Relaxed structures: P4/mmm CoPt(100) on Fm-3m ScS(100)

4 cells of CoPt(100) on 3 of ScS(100), with [001] along [011]; the film is strained by +3.3% and −0.8% in the plane and −1.4% along its normal. The learned potential PET-MAD placed the film on the substrate, for up to three pairs of terminations. DFT then relaxed up to 6 Å on each side of the interface, with the rest of the substrate held and the rest of the film rigid, and the same atoms of each slab alone.

The interface (20 Co, 20 Pt, 15 S and 15 Sc atoms), relaxed in r2SCAN+rVV10:
70
Lattice="3.6805 0 0 0 11.0414 0 0 0 38.4" pbc="T T F"
S 1.84 1.835 7.053
S 1.84 5.516 7.053
S 1.84 9.196 7.053
Sc 0 3.675 7.359
Sc 0 7.355 7.359
Sc 0 11.036 7.359
Sc 1.841 1.836 9.738
Sc 1.841 5.517 9.738
Sc 1.841 9.197 9.738
S 3.679 3.676 9.82
S 3.679 7.356 9.82
S 3.679 11.037 9.82
Sc 0 0 12.364
S 1.84 1.84 12.364
Sc 0 3.68 12.364
S 1.84 5.521 12.364
Sc 0 7.361 12.364
S 1.84 9.201 12.364
Sc 1.838 5.503 14.893
Sc 1.838 9.22 14.891
S 3.678 0.018 15.037
Sc 1.838 1.846 15.009
S 3.678 3.669 15.04
S 3.678 7.363 14.956
S 1.835 5.589 17.372
S 1.835 9.131 17.365
S 1.835 1.847 17.67
Sc 3.675 3.811 17.886
Sc 3.675 10.915 17.943
Sc 3.675 7.347 17.957
Co 1.833 5.965 19.584
Co 1.833 8.859 19.612
Co 1.833 0.638 19.685
Co 1.833 3.17 19.712
Pt 3.673 4.635 20.747
Pt 3.673 7.406 20.722
Pt 3.673 10.244 20.742
Pt 3.673 1.902 20.895
Co 1.832 5.96 22.129
Co 1.832 8.722 22.147
Co 1.833 0.395 22.219
Co 1.833 3.253 22.239
Pt 3.673 1.755 23.528
Pt 3.673 4.549 23.494
Pt 3.672 7.275 23.471
Pt 3.673 10.013 23.496
Co 1.832 0.378 24.849
Co 1.832 3.138 24.849
Co 1.832 5.899 24.849
Co 1.832 8.659 24.849
Pt 3.673 1.758 26.167
Pt 3.673 4.518 26.167
Pt 3.673 7.279 26.167
Pt 3.673 10.039 26.167
Co 1.832 0.378 27.485
Co 1.832 3.138 27.485
Co 1.832 5.899 27.485
Co 1.832 8.659 27.485
Pt 3.673 1.758 28.802
Pt 3.673 4.518 28.802
Pt 3.673 7.279 28.802
Pt 3.673 10.039 28.802
Co 1.832 0.378 30.12
Co 1.832 3.138 30.12
Co 1.832 5.899 30.12
Co 1.832 8.659 30.12
Pt 3.673 1.758 31.438
Pt 3.673 4.518 31.438
Pt 3.673 7.279 31.438
Pt 3.673 10.039 31.438

The strained slab of P4/mmm CoPt(100) alone (20 Co and 20 Pt atoms), relaxed in r2SCAN+rVV10:
40
Lattice="3.6805 0 0 0 11.0414 0 0 0 25.6" pbc="T T F"
Co 1.83 0.457 7.029
Co 1.83 3.218 7.029
Co 1.83 5.978 7.029
Co 1.83 8.738 7.029
Pt 3.67 1.837 8.068
Pt 3.67 4.597 8.068
Pt 3.67 7.358 8.068
Pt 3.67 10.118 8.068
Co 1.83 0.458 9.514
Co 1.83 3.218 9.514
Co 1.83 5.978 9.514
Co 1.83 8.739 9.514
Pt 3.67 1.838 10.788
Pt 3.67 4.598 10.788
Pt 3.67 7.359 10.788
Pt 3.67 10.119 10.788
Co 1.83 0.458 12.141
Co 1.83 3.218 12.141
Co 1.83 5.978 12.141
Co 1.83 8.739 12.141
Pt 3.67 1.838 13.459
Pt 3.67 4.598 13.459
Pt 3.67 7.358 13.459
Pt 3.67 10.119 13.459
Co 1.83 0.458 14.777
Co 1.83 3.218 14.777
Co 1.83 5.978 14.777
Co 1.83 8.739 14.777
Pt 3.67 1.838 16.094
Pt 3.67 4.598 16.094
Pt 3.67 7.358 16.094
Pt 3.67 10.119 16.094
Co 1.83 0.458 17.412
Co 1.83 3.218 17.412
Co 1.83 5.978 17.412
Co 1.83 8.739 17.412
Pt 3.67 1.838 18.73
Pt 3.67 4.598 18.73
Pt 3.67 7.358 18.73
Pt 3.67 10.119 18.73

The interface (20 Co, 20 Pt, 15 S and 15 Sc atoms), relaxed in r2SCAN+rVV10:
70
Lattice="3.6805 0 0 0 11.0414 0 0 0 38.4" pbc="T T F"
S 1.84 1.835 6.852
S 1.84 5.516 6.852
S 1.84 9.196 6.852
Sc 0 3.675 7.157
Sc 0 7.355 7.157
Sc 0 11.036 7.157
Sc 1.841 1.836 9.537
Sc 1.841 5.517 9.537
Sc 1.841 9.197 9.537
S 3.679 3.676 9.619
S 3.679 7.356 9.619
S 3.679 11.037 9.619
Sc 0 0 12.162
S 1.84 1.84 12.162
Sc 0 3.68 12.162
S 1.84 5.521 12.162
Sc 0 7.361 12.162
S 1.84 9.201 12.162
Sc 1.84 1.84 14.682
Sc 1.839 5.495 14.745
Sc 1.839 9.225 14.746
S 3.68 0.006 14.788
S 3.68 3.674 14.787
S 3.68 7.36 14.847
S 1.836 1.849 17.216
S 1.837 5.444 17.308
S 1.837 9.287 17.305
Sc 3.676 7.364 17.892
Sc 3.676 0.106 18.014
Sc 3.676 3.59 18.025
Pt 1.835 1.857 19.633
Pt 1.835 4.706 19.68
Pt 1.835 10.06 19.668
Pt 1.835 7.386 19.797
Co 3.675 0.422 21.006
Co 3.675 3.236 21.002
Co 3.675 5.998 21.148
Co 3.675 8.691 21.137
Pt 1.834 1.79 22.297
Pt 1.834 4.53 22.328
Pt 1.834 10.086 22.322
Pt 1.834 7.297 22.418
Co 3.675 0.404 23.67
Co 3.675 3.153 23.694
Co 3.675 5.896 23.689
Co 3.675 8.681 23.685
Pt 1.834 1.776 25.018
Pt 1.834 4.536 25.018
Pt 1.834 7.297 25.018
Pt 1.834 10.057 25.018
Co 3.674 0.396 26.336
Co 3.674 3.156 26.336
Co 3.674 5.917 26.336
Co 3.674 8.677 26.336
Pt 1.834 1.776 27.654
Pt 1.834 4.536 27.654
Pt 1.834 7.297 27.654
Pt 1.834 10.057 27.654
Co 3.674 0.396 28.971
Co 3.674 3.156 28.971
Co 3.674 5.917 28.971
Co 3.674 8.677 28.971
Pt 1.834 1.776 30.289
Pt 1.834 4.536 30.289
Pt 1.834 7.297 30.289
Pt 1.834 10.057 30.289
Co 3.674 0.396 31.607
Co 3.674 3.156 31.607
Co 3.674 5.917 31.607
Co 3.674 8.677 31.607

The strained slab of P4/mmm CoPt(100) alone (20 Co and 20 Pt atoms), relaxed in r2SCAN+rVV10:
40
Lattice="3.6805 0 0 0 11.0414 0 0 0 25.6" pbc="T T F"
Pt 1.833 1.808 6.866
Pt 1.833 4.569 6.866
Pt 1.833 7.329 6.866
Pt 1.833 10.089 6.866
Co 3.673 0.428 8.148
Co 3.673 3.188 8.148
Co 3.673 5.949 8.148
Co 3.673 8.709 8.148
Pt 1.833 1.808 9.5
Pt 1.833 4.569 9.5
Pt 1.833 7.329 9.5
Pt 1.833 10.089 9.5
Co 3.673 0.428 10.852
Co 3.673 3.188 10.852
Co 3.673 5.949 10.852
Co 3.673 8.709 10.852
Pt 1.833 1.808 12.141
Pt 1.833 4.569 12.141
Pt 1.833 7.329 12.141
Pt 1.833 10.089 12.141
Co 3.673 0.428 13.459
Co 3.673 3.188 13.459
Co 3.673 5.949 13.459
Co 3.673 8.709 13.459
Pt 1.833 1.808 14.777
Pt 1.833 4.569 14.777
Pt 1.833 7.329 14.777
Pt 1.833 10.089 14.777
Co 3.673 0.428 16.094
Co 3.673 3.188 16.094
Co 3.673 5.949 16.094
Co 3.673 8.709 16.094
Pt 1.833 1.808 17.412
Pt 1.833 4.569 17.412
Pt 1.833 7.329 17.412
Pt 1.833 10.089 17.412
Co 3.673 0.428 18.73
Co 3.673 3.188 18.73
Co 3.673 5.949 18.73
Co 3.673 8.709 18.73
